Relaxed surfaces of Ba3SrC6 (Cm)

Miller indices refer to the conventional cell with roughly a = 10.6 Å, b = 4.2 Å, c = 9.2 Å, beta = 90.9°. A slab's termination, or an adsorbate's site, needn't be the most stable one. Unless it was free, the lattice is the bulk crystal's, which may come from another functional.

A (001) slab (6 Ba, 12 C and 2 Sr atoms), relaxed in r2SCAN+rVV10 with the first 10 atoms held:
20
Lattice="4.2458 0 0 -2.1229 5.2817 0 0 0 31.9307" pbc="T T F"
Ba 0 0 12.371
C 0 2.932 12.917
C 0 3.894 13.833
C 0 4.833 14.769
Ba 2.123 2.37 14.859
Ba 2.123 5.151 17.072
C 2.123 2.282 17.75
C 2.123 1.229 18.567
C 2.123 0.146 19.332
Sr 0 2.778 19.392
Ba 0 0.004 7.989
C 2.123 2.538 8.63
C 2.123 1.42 9.33
C 2.123 0.253 9.994
Sr 0 2.932 10.24
Ba 2.123 5.193 21.585
C 0 2.661 22.155
C 0 3.76 22.921
C 0 4.836 23.67
Ba 2.123 2.3 24.09

A (010) slab (15 Ba, 30 C and 5 Sr atoms), relaxed in r2SCAN+rVV10:
50
Lattice="9.1731 0 0 0.1655 10.562 0 0 0 24.2916" pbc="T T F"
Ba 2.338 3.479 7.504
Sr 7.053 7.007 7.587
C 1.459 6.758 7.926
C 0.412 7.576 7.944
C 5.007 2.887 8.049
C 6.018 3.755 7.994
Ba 4.632 0.26 8.239
C 7.014 4.589 8.246
C 2.494 5.978 8.213
Ba 9.304 10.253 8.23
C 1.609 1.427 9.839
C 5.803 8.15 9.779
C 2.319 0.292 9.863
C 0.814 2.482 9.875
C 6.539 9.249 9.892
Sr 7.227 2.524 10.004
Ba 4.738 5.237 10.032
Ba 9.234 5.401 10.021
Ba 2.828 8.05 10.012
C 7.153 10.43 10.05
Ba 0.231 0.026 12.146
Ba 4.967 0.156 12.146
Ba 2.564 2.95 12.146
C 5.488 2.915 12.146
C 6.312 3.968 12.146
C 7.085 5.039 12.146
C 2.52 5.771 12.146
C 1.595 6.722 12.146
C 0.705 7.706 12.146
Sr 7.199 7.674 12.146
C 7.153 10.43 14.242
Sr 7.227 2.524 14.288
Ba 4.738 5.237 14.259
Ba 9.234 5.401 14.27
Ba 2.828 8.05 14.279
C 2.319 0.292 14.429
C 0.814 2.482 14.416
C 6.539 9.249 14.399
C 1.609 1.427 14.453
C 5.803 8.15 14.513
C 7.014 4.589 16.045
Ba 4.632 0.26 16.052
C 2.494 5.978 16.078
Ba 9.304 10.253 16.062
C 5.007 2.887 16.242
C 6.018 3.755 16.298
C 0.412 7.576 16.347
C 1.459 6.758 16.366
Sr 7.053 7.007 16.705
Ba 2.338 3.479 16.788

A (110) slab (9 Ba, 18 C and 3 Sr atoms), relaxed in r2SCAN+rVV10 with the first 12 atoms held:
30
Lattice="5.6923 0 0 -0.1334 9.1721 0 0 0 27.5971" pbc="T T F"
Ba 3.988 4.678 11.818
Ba 3.976 9.149 11.839
C 1.137 0.516 12.936
Sr 0.994 6.992 12.917
C 2.03 1.431 13.3
C 2.901 2.364 13.656
C 3.452 6.926 13.904
C 4.458 6.159 14.304
Ba 5.516 2.448 14.707
C 5.435 5.34 14.692
Ba 2.404 4.655 15.758
Ba 2.392 9.126 15.779
Ba 5.643 0.048 8.174
C 2.658 0.295 8.945
Sr 2.647 6.84 8.993
C 3.498 1.259 9.319
C 4.411 2.08 9.815
C 5.136 6.92 9.845
C 0.416 6.138 10.308
Ba 1.368 2.515 10.691
C 1.409 5.409 10.813
C 5.114 0.59 16.863
Sr 5.14 7.028 16.921
C 0.354 1.415 17.332
C 1.997 6.721 17.74
C 1.203 2.345 17.757
C 2.978 5.969 18.225
C 3.867 5.045 18.596
Ba 3.789 2.153 18.771
Ba 0.876 4.678 19.371

A (111) slab (9 Ba, 18 C and 3 Sr atoms), relaxed in r2SCAN+rVV10 with the first 13 atoms held:
30
Lattice="5.6923 0 0 1.4501 10.0035 0 0 0 26.6336" pbc="T T F"
Ba 1.407 1.142 11.51
Ba 5.559 8.431 11.512
Sr 2.578 6.024 11.653
C 5.036 5.575 12.534
C 1.326 3.806 12.634
C 6.041 4.712 12.6
C 2.587 8.495 12.733
Ba 3.988 2.757 13.344
C 3.48 9.192 13.427
C 4.351 9.91 14.122
Ba 3.976 6.858 15.124
Ba 6.966 9.573 15.122
Sr 0.994 4.452 15.265
Sr 4.205 7.483 8.023
Ba 7.127 9.923 8.148
C 6.674 7.167 8.8
C 1.985 6.287 8.939
C 4.168 9.947 9.048
C 3.008 5.472 9.132
C 3.579 0.721 9.694
Ba 5.476 4.31 9.778
C 4.542 1.331 10.383
C 3.596 4.131 16.117
C 5.369 2.151 16.189
C 4.492 3.147 16.24
C 6.417 6.883 16.541
Ba 2.469 1.048 16.837
C 1.77 7.532 17.079
C 2.84 8.249 17.396
Ba 4.361 6.134 18.275
